Relaxed crystal structures

KNi4As2 (R-3m), relaxed in r2SCAN:
{"group": "R-3m", "cell": {"a": 3.962, "c": 25.413}, "sites": [["K", "3a", 0, 0, 0], ["Ni", "6c", 0, 0, 0.1472], ["Ni", "6c", 0, 0, 0.4505], ["As", "6c", 0, 0, 0.2383]]}

KNi3Pb5 (P6/mmm), relaxed in r2SCAN:
{"group": "P6/mmm", "cell": {"a": 5.371, "c": 9.295}, "sites": [["K", "1a", 0, 0, 0], ["Ni", "3g", 0.5, 0, 0.5], ["Pb", "1b", 0, 0, 0.5], ["Pb", "4h", "1/3", "2/3", 0.2549]]}

KNi3Bi5 (P6/mmm), relaxed in r2SCAN:
{"group": "P6/mmm", "cell": {"a": 5.594, "c": 8.949}, "sites": [["K", "1a", 0, 0, 0], ["Ni", "3g", 0.5, 0, 0.5], ["Bi", "1b", 0, 0, 0.5], ["Bi", "4h", "1/3", "2/3", 0.2606]]}

KNi3Bi5 (P6mm), relaxed in r2SCAN:
{"group": "P6mm", "cell": {"a": 5.576, "c": 8.991}, "sites": [["K", "1a", 0, 0, 0], ["Ni", "3c", 0.5, 0, 0.4854], ["Bi", "1a", 0, 0, 0.5524], ["Bi", "2b", "1/3", "2/3", 0.2503], ["Bi", "2b", "1/3", "2/3", 0.7276]]}

KNi3In5 (P6/mmm), relaxed in r2SCAN:
{"group": "P6/mmm", "cell": {"a": 5.138, "c": 9.475}, "sites": [["K", "1a", 0, 0, 0], ["Ni", "3g", 0.5, 0, 0.5], ["In", "1b", 0, 0, 0.5], ["In", "4h", "1/3", "2/3", 0.2664]]}

KNi3Bi4As (P6/mmm), relaxed in r2SCAN:
{"group": "P6/mmm", "cell": {"a": 5.37, "c": 9.16}, "sites": [["K", "1a", 0, 0, 0], ["Ni", "3g", 0.5, 0, 0.5], ["As", "1b", 0, 0, 0.5], ["Bi", "4h", "1/3", "2/3", 0.2593]]}

KNi3Sn5 (P6/mmm), relaxed in PBE:
{"group": "P6/mmm", "cell": {"a": 5.211, "c": 9.536}, "sites": [["K", "1a", 0, 0, 0], ["Ni", "3g", 0.5, 0, 0.5], ["Sn", "1b", 0, 0, 0.5], ["Sn", "4h", "1/3", "2/3", 0.2631]]}

KNi3Sn5 (P6/mmm), relaxed in r2SCAN:
{"group": "P6/mmm", "cell": {"a": 5.141, "c": 9.465}, "sites": [["K", "1a", 0, 0, 0], ["Ni", "3g", 0.5, 0, 0.5], ["Sn", "1b", 0, 0, 0.5], ["Sn", "4h", "1/3", "2/3", 0.2636]]}

KNiIn8 (Fm-3m), relaxed in r2SCAN:
{"group": "Fm-3m", "cell": {"a": 10.466}, "sites": [["K", "4b", 0.5, 0.5, 0.5], ["Ni", "4a", 0, 0, 0], ["In", "32f", 0.1475, 0.1475, 0.1475]]}

KNiHg8 (Fm-3m), relaxed in r2SCAN:
{"group": "Fm-3m", "cell": {"a": 10.323}, "sites": [["K", "4b", 0.5, 0.5, 0.5], ["Ni", "4a", 0, 0, 0], ["Hg", "32f", 0.1472, 0.1472, 0.1472]]}

KAg2As4 (I4/mmm), relaxed in PBE:
{"group": "I4/mmm", "cell": {"a": 7.535, "c": 6.737}, "sites": [["K", "2a", 0, 0, 0], ["Ag", "4d", 0, 0.5, 0.25], ["As", "8j", 0.2688, 0.5, 0]]}

KPd3As4 (P6/mmm), relaxed in PBE:
{"group": "P6/mmm", "cell": {"a": 6.777, "c": 5.401}, "sites": [["K", "1a", 0, 0, 0], ["Pd", "3g", 0.5, 0, 0.5], ["As", "4h", "1/3", "2/3", 0.2232]]}

KPd3As4 (P6/mmm), relaxed in r2SCAN:
{"group": "P6/mmm", "cell": {"a": 6.652, "c": 5.376}, "sites": [["K", "1a", 0, 0, 0], ["Pd", "3g", 0.5, 0, 0.5], ["As", "4h", "1/3", "2/3", 0.2195]]}

BaPd3As4 (P6/mmm), relaxed in r2SCAN:
{"group": "P6/mmm", "cell": {"a": 6.509, "c": 5.488}, "sites": [["Ba", "1a", 0, 0, 0], ["Pd", "3g", 0.5, 0, 0.5], ["As", "4h", "1/3", "2/3", 0.2157]]}

KNiGa8 (Fm-3m), relaxed in r2SCAN:
{"group": "Fm-3m", "cell": {"a": 9.317}, "sites": [["K", "4b", 0.5, 0.5, 0.5], ["Ni", "4a", 0, 0, 0], ["Ga", "32f", 0.1506, 0.1506, 0.1506]]}
